Relaxed crystal structures

In4GeS4 (Pa-3), relaxed in HSE06:
{"group": "Pa-3", "cell": {"a": 12.345}, "sites": [["In", "8c", 0.2234, 0.2234, 0.2234], ["In", "24d", 0.0366, 0.5609, 0.725], ["Ge", "8c", 0.1009, 0.1009, 0.1009], ["S", "8c", 0.4221, 0.4221, 0.4221], ["S", "24d", 0.0796, 0.7483, 0.1669]]}
